Relaxed structures from a DFT study of cyclo[CCHCH2CH2CHCH] adsorbed on Co(0001)

They can include metastable forms and reference structures, such as a clean host or a free molecule. Learned potentials proposed many of the starting structures, and made any amorphous part.

A slab (C6Co64H7, net moment 102.7 μB), relaxed in rev-vdW-DF2 with the first 32 atoms held:
77
Lattice="9.913 0 0 -4.9565 8.5849 0 0 0 22.5" pbc="T T F"
Co 0 1.431 6
Co 2.478 1.431 6
Co 4.957 1.431 6
Co 7.435 1.431 6
Co -1.239 3.577 6
Co 1.239 3.577 6
Co 3.717 3.577 6
Co 6.196 3.577 6
Co -2.478 5.723 6
Co 0 5.723 6
Co 2.478 5.723 6
Co 4.957 5.723 6
Co -3.717 7.87 6
Co -1.239 7.87 6
Co 1.239 7.87 6
Co 3.717 7.87 6
Co 1.239 0.715 8.001
Co 3.717 0.715 8.001
Co 6.196 0.715 8.001
Co 8.674 0.715 8.001
Co 0 2.862 8.001
Co 2.478 2.862 8.001
Co 4.957 2.862 8.001
Co 7.435 2.862 8.001
Co -1.239 5.008 8.001
Co 1.239 5.008 8.001
Co 3.717 5.008 8.001
Co 6.196 5.008 8.001
Co -2.478 7.154 8.001
Co 0 7.154 8.001
Co 2.478 7.154 8.001
Co 4.957 7.154 8.001
Co 0.011 1.431 10.03
Co 2.488 1.429 10.033
Co 4.964 1.434 10.035
Co 7.442 1.446 10.045
Co -1.238 3.579 10.039
Co 1.239 3.572 10.041
Co 3.727 3.575 10.023
Co -2.485 5.709 10.045
Co 0.002 5.724 10.033
Co 2.477 5.726 10.03
Co 4.975 5.708 10.045
Co -3.711 7.868 10.034
Co -1.236 7.869 10.034
Co 1.245 7.874 10.037
Co 3.723 7.863 10.031
Co 6.207 3.569 10.077
Co 3.681 5.019 11.945
Co 1.253 0.709 11.971
Co 3.721 0.713 11.977
Co 6.21 0.711 11.969
Co 8.7 0.679 11.951
Co 0.009 2.842 11.986
Co 2.471 2.855 11.975
Co 4.873 2.866 12.037
Co -1.214 5.028 11.974
Co 1.246 5.01 11.968
Co 4.96 7.15 11.969
Co -2.479 7.16 11.967
Co 0.006 7.17 11.969
Co 2.478 7.157 11.978
Co 7.5 2.831 12.091
Co 6.188 5.024 12.05
C 5.763 3.539 13.57
C 6.82 2.582 13.938
H -1.145 5.245 13.903
C -1.773 3.098 14.118
C 5.841 4.851 14.116
H 6.547 1.565 14.253
H 4.921 5.429 14.266
H -1.006 2.39 14.453
C -1.619 4.525 14.633
C -2.949 5.131 15.091
H -2.836 6.216 15.245
H -0.886 4.523 15.459
H 6.694 4.692 16.073

A slab (C6Co64H7, net moment 102.8 μB), relaxed in rev-vdW-DF2 with the first 32 atoms held:
77
Lattice="9.913 0 0 -4.9565 8.5849 0 0 0 22.5" pbc="T T F"
Co 0 1.431 6
Co 2.478 1.431 6
Co 4.957 1.431 6
Co 7.435 1.431 6
Co -1.239 3.577 6
Co 1.239 3.577 6
Co 3.717 3.577 6
Co 6.196 3.577 6
Co -2.478 5.723 6
Co 0 5.723 6
Co 2.478 5.723 6
Co 4.957 5.723 6
Co -3.717 7.87 6
Co -1.239 7.87 6
Co 1.239 7.87 6
Co 3.717 7.87 6
Co 1.239 0.715 8.001
Co 3.717 0.715 8.001
Co 6.196 0.715 8.001
Co 8.674 0.715 8.001
Co 0 2.862 8.001
Co 2.478 2.862 8.001
Co 4.957 2.862 8.001
Co 7.435 2.862 8.001
Co -1.239 5.008 8.001
Co 1.239 5.008 8.001
Co 3.717 5.008 8.001
Co 6.196 5.008 8.001
Co -2.478 7.154 8.001
Co 0 7.154 8.001
Co 2.478 7.154 8.001
Co 4.957 7.154 8.001
Co -0.002 1.427 10.037
Co 2.481 1.425 10.035
Co 4.959 1.42 10.042
Co 7.421 1.421 10.047
Co -1.234 3.578 10.03
Co 1.24 3.567 10.028
Co 3.726 3.572 10.042
Co 6.194 3.576 10.03
Co -2.476 5.722 10.034
Co 0.008 5.739 10.043
Co 2.481 5.723 10.022
Co 4.958 5.723 10.033
Co -3.715 7.865 10.035
Co -1.221 7.863 10.046
Co 3.716 7.865 10.035
Co 1.246 7.876 10.076
Co 1.25 4.967 11.945
Co 1.225 0.708 11.97
Co 3.689 0.722 11.974
Co 8.676 0.724 11.968
Co -0.002 2.856 11.976
Co 2.475 2.863 11.968
Co 4.97 2.872 11.984
Co 7.456 2.895 11.95
Co -1.234 5.01 11.968
Co 3.731 5 11.976
Co 6.198 5.014 11.971
Co -2.483 7.146 11.967
Co -0.008 7.136 12.047
Co 2.519 7.074 12.036
Co 4.961 7.151 11.979
Co 6.194 0.781 12.1
C 1.491 7.506 13.573
C 6.747 0.313 13.949
H 3.467 0.677 13.899
C 5.641 1.199 14.126
C 0.313 6.915 14.112
H 7.764 0.585 14.261
H 0.275 5.829 14.264
H 5.87 2.217 14.462
C 4.326 0.619 14.632
C -0.494 7.747 15.087
H -1.49 7.302 15.241
H 3.96 1.253 15.458
H 0.022 7.732 16.067

A slab (C6Co64H7, net moment 103.1 μB), relaxed in rev-vdW-DF2 with the first 32 atoms held:
77
Lattice="9.913 0 0 -4.9565 8.5849 0 0 0 22.5" pbc="T T F"
Co 0 1.431 6
Co 2.478 1.431 6
Co 4.957 1.431 6
Co 7.435 1.431 6
Co -1.239 3.577 6
Co 1.239 3.577 6
Co 3.717 3.577 6
Co 6.196 3.577 6
Co -2.478 5.723 6
Co 0 5.723 6
Co 2.478 5.723 6
Co 4.957 5.723 6
Co -3.717 7.87 6
Co -1.239 7.87 6
Co 1.239 7.87 6
Co 3.717 7.87 6
Co 1.239 0.715 8.001
Co 3.717 0.715 8.001
Co 6.196 0.715 8.001
Co 8.674 0.715 8.001
Co 0 2.862 8.001
Co 2.478 2.862 8.001
Co 4.957 2.862 8.001
Co 7.435 2.862 8.001
Co -1.239 5.008 8.001
Co 1.239 5.008 8.001
Co 3.717 5.008 8.001
Co 6.196 5.008 8.001
Co -2.478 7.154 8.001
Co 0 7.154 8.001
Co 2.478 7.154 8.001
Co 4.957 7.154 8.001
Co 0.006 1.426 10.039
Co 7.434 1.429 10.046
Co -1.242 3.566 10.046
Co 1.241 3.572 10.034
Co 3.729 3.567 10.031
Co 6.197 3.567 10.047
Co -2.475 5.721 10.038
Co 0.001 5.711 10.033
Co 2.483 5.714 10.038
Co 4.958 5.721 10.035
Co -3.714 7.866 10.036
Co -1.233 7.876 10.049
Co 1.244 7.857 10.018
Co 3.718 7.865 10.035
Co 2.492 1.423 10.05
Co 4.967 1.423 10.054
Co 6.222 0.65 12.019
Co 1.241 0.713 11.976
Co 3.719 0.733 12.043
Co 8.679 0.705 11.973
Co 0 2.855 11.979
Co 2.461 2.877 11.959
Co 4.961 2.882 12.035
Co 7.437 2.879 12.013
Co -1.237 5.016 11.978
Co 1.24 5.004 11.98
Co 3.716 5.006 11.971
Co 6.19 5.031 11.973
Co 0.005 7.125 11.957
Co 2.482 7.148 11.977
Co -2.477 7.154 11.97
Co 4.957 7.156 11.977
C 5.335 1.464 13.508
C 5.928 2.751 13.819
H 7.066 2.761 13.834
C 4.322 0.938 14.438
H 3.345 3.682 14.416
H -0.803 8.443 14.482
H 5.579 4.603 14.903
C 5.41 3.521 15.026
C 3.665 1.766 15.295
C 3.921 3.234 15.265
H 5.99 3.2 15.915
H 2.921 1.357 15.982
H 3.563 3.73 16.178

A slab (C6Co64H7, net moment 102.6 μB), relaxed in rev-vdW-DF2 with the first 32 atoms held:
77
Lattice="9.913 0 0 -4.9565 8.5849 0 0 0 22.5" pbc="T T F"
Co 0 1.431 6
Co 2.478 1.431 6
Co 4.957 1.431 6
Co 7.435 1.431 6
Co -1.239 3.577 6
Co 1.239 3.577 6
Co 3.717 3.577 6
Co 6.196 3.577 6
Co -2.478 5.723 6
Co 0 5.723 6
Co 2.478 5.723 6
Co 4.957 5.723 6
Co -3.717 7.87 6
Co -1.239 7.87 6
Co 1.239 7.87 6
Co 3.717 7.87 6
Co 1.239 0.715 8.001
Co 3.717 0.715 8.001
Co 6.196 0.715 8.001
Co 8.674 0.715 8.001
Co 0 2.862 8.001
Co 2.478 2.862 8.001
Co 4.957 2.862 8.001
Co 7.435 2.862 8.001
Co -1.239 5.008 8.001
Co 1.239 5.008 8.001
Co 3.717 5.008 8.001
Co 6.196 5.008 8.001
Co -2.478 7.154 8.001
Co 0 7.154 8.001
Co 2.478 7.154 8.001
Co 4.957 7.154 8.001
Co 0.014 1.437 10.048
Co 4.96 1.425 10.028
Co 7.437 1.43 10.028
Co -1.213 3.569 10.047
Co 3.712 3.567 10.041
Co 6.209 3.578 10.032
Co -2.47 5.719 10.039
Co 0.009 5.719 10.038
Co 2.486 5.715 10.039
Co 4.959 5.715 10.039
Co -3.708 7.857 10.007
Co -1.237 7.87 10.04
Co 1.245 7.866 10.033
Co 3.728 7.863 10.027
Co 2.47 1.431 10.055
Co 1.249 3.56 10.068
Co 5.005 2.863 11.949
Co 1.185 0.659 12.022
Co 3.725 0.728 11.979
Co 6.194 0.713 11.97
Co 8.643 0.691 11.951
Co 7.44 2.862 11.968
Co -1.243 5.013 11.971
Co 1.228 5.046 11.978
Co 3.74 5.01 11.983
Co 6.21 5.016 11.98
Co -2.479 7.161 11.975
Co -0.007 7.173 11.971
Co 2.483 7.163 11.964
Co 4.961 7.154 11.969
Co -0.023 2.861 12.062
Co 2.536 2.932 12.087
C 1.111 1.739 13.573
C 2.474 2.171 13.918
H 1.158 5.191 13.92
C 0.02 2.463 14.128
C 2.694 3.57 14.112
H 3.225 1.419 14.206
H -0.94 1.955 14.283
H 3.695 3.875 14.44
C 1.542 4.415 14.644
C 0.353 3.568 15.108
H -0.526 4.21 15.279
H 1.921 5.042 15.471
H 0.61 3.105 16.081

A slab (C6Co64H7, net moment 102.9 μB), relaxed in rev-vdW-DF2 with the first 32 atoms held:
77
Lattice="9.913 0 0 -4.9565 8.5849 0 0 0 22.5" pbc="T T F"
Co 0 1.431 6
Co 2.478 1.431 6
Co 4.957 1.431 6
Co 7.435 1.431 6
Co -1.239 3.577 6
Co 1.239 3.577 6
Co 3.717 3.577 6
Co 6.196 3.577 6
Co -2.478 5.723 6
Co 0 5.723 6
Co 2.478 5.723 6
Co 4.957 5.723 6
Co -3.717 7.87 6
Co -1.239 7.87 6
Co 1.239 7.87 6
Co 3.717 7.87 6
Co 1.239 0.715 8.001
Co 3.717 0.715 8.001
Co 6.196 0.715 8.001
Co 8.674 0.715 8.001
Co 0 2.862 8.001
Co 2.478 2.862 8.001
Co 4.957 2.862 8.001
Co 7.435 2.862 8.001
Co -1.239 5.008 8.001
Co 1.239 5.008 8.001
Co 3.717 5.008 8.001
Co 6.196 5.008 8.001
Co -2.478 7.154 8.001
Co 0 7.154 8.001
Co 2.478 7.154 8.001
Co 4.957 7.154 8.001
Co 0.005 1.435 10.042
Co 2.492 1.429 10.033
Co 7.434 1.427 10.029
Co 3.715 3.569 10.047
Co 6.182 3.58 10.009
Co -2.47 5.718 10.032
Co 0.006 5.723 10.04
Co 2.475 5.714 10.035
Co 4.952 5.726 10.032
Co -3.711 7.864 10.023
Co -1.229 7.87 10.032
Co 1.247 7.877 10.046
Co 3.718 7.864 10.027
Co 4.977 1.428 10.063
Co -1.214 3.564 10.053
Co 1.221 3.56 10.066
Co 1.265 0.706 11.949
Co 7.377 2.948 11.938
Co 3.735 0.714 11.972
Co 8.671 0.707 11.971
Co 2.473 2.851 11.985
Co 4.941 2.886 12.004
Co -1.238 5.036 11.974
Co 1.24 4.995 11.977
Co 3.708 5.013 11.979
Co 6.178 5.046 11.953
Co 2.484 7.123 11.975
Co -2.472 7.168 11.966
Co 0.014 7.172 11.973
Co 4.963 7.157 11.958
Co 6.245 0.676 12.084
Co -0.014 2.848 12.17
C 7.415 1.677 13.445
C 8.852 1.728 13.828
C 6.609 2.78 13.887
H 5.511 2.614 13.979
H -1.316 5.009 13.964
H 9.347 0.806 14.178
C -0.436 2.977 14.188
H 0.53 2.882 14.696
C -1.304 4.132 14.671
C 7.161 3.715 14.948
H 6.519 4.605 15.04
H -0.85 4.564 15.58
H 7.121 3.187 15.921
